Relaxed surfaces of Cu2CdSiSe4 (I-42m)

Miller indices refer to the conventional cell with roughly a = 5.7 Å, c = 10.9 Å. A slab's termination, or an adsorbate's site, needn't be the most stable one. Unless it was free, the lattice is the bulk crystal's, which may come from another functional.

A (001) slab (3 Cd, 6 Cu, 12 Se and 3 Si atoms), relaxed in r2SCAN:
24
Lattice="5.7331 0 0 0 5.7331 0 0 0 30.7228" pbc="T T F"
Se 1.76 1.479 8.434
Cu 0 2.867 8.352
Se 3.974 4.254 8.434
Cd 0 0 9.852
Si 2.867 2.867 9.915
Se 4.158 1.592 11.346
Se 1.575 4.141 11.346
Cu 2.867 0 12.624
Cu 0 2.867 12.647
Se 1.281 1.276 13.931
Se 4.452 4.457 13.931
Si 0 0 15.361
Cd 2.867 2.867 15.361
Se 4.452 1.276 16.792
Se 1.281 4.457 16.792
Cu 2.867 0 18.099
Cu 0 2.867 18.075
Se 1.575 1.592 19.377
Se 4.158 4.141 19.377
Si 2.867 2.867 20.807
Cd 0 0 20.87
Se 3.974 1.479 22.289
Se 1.76 4.254 22.289
Cu 0 2.867 22.371

A (001) slab (3 Cd, 6 Cu, 12 Se and 3 Si atoms), relaxed in r2SCAN with the first 8 atoms held:
24
Lattice="5.7331 0 0 0 5.7331 0 0 0 29.4297" pbc="T T F"
Cu 2.867 0 12.638
Cu 0 2.867 12.638
Se 1.589 1.589 13.931
Se 4.144 4.144 13.931
Cd 0 0 15.361
Si 2.867 2.867 15.361
Se 4.144 1.589 16.792
Se 1.589 4.144 16.792
Cu 2.867 0 7.447
Cu 0 2.867 7.447
Se 1.34 1.34 8.299
Se 4.394 4.394 8.299
Si 0 0 9.879
Cd 2.867 2.867 9.899
Se 4.442 1.292 11.306
Se 1.292 4.442 11.306
Cu 2.867 0 18.158
Cu 0 2.867 18.158
Se 1.292 1.292 19.381
Se 4.441 4.441 19.381
Si 0 0 20.861
Cd 2.867 2.867 20.988
Se 4.493 1.24 22.249
Se 1.24 4.493 22.249
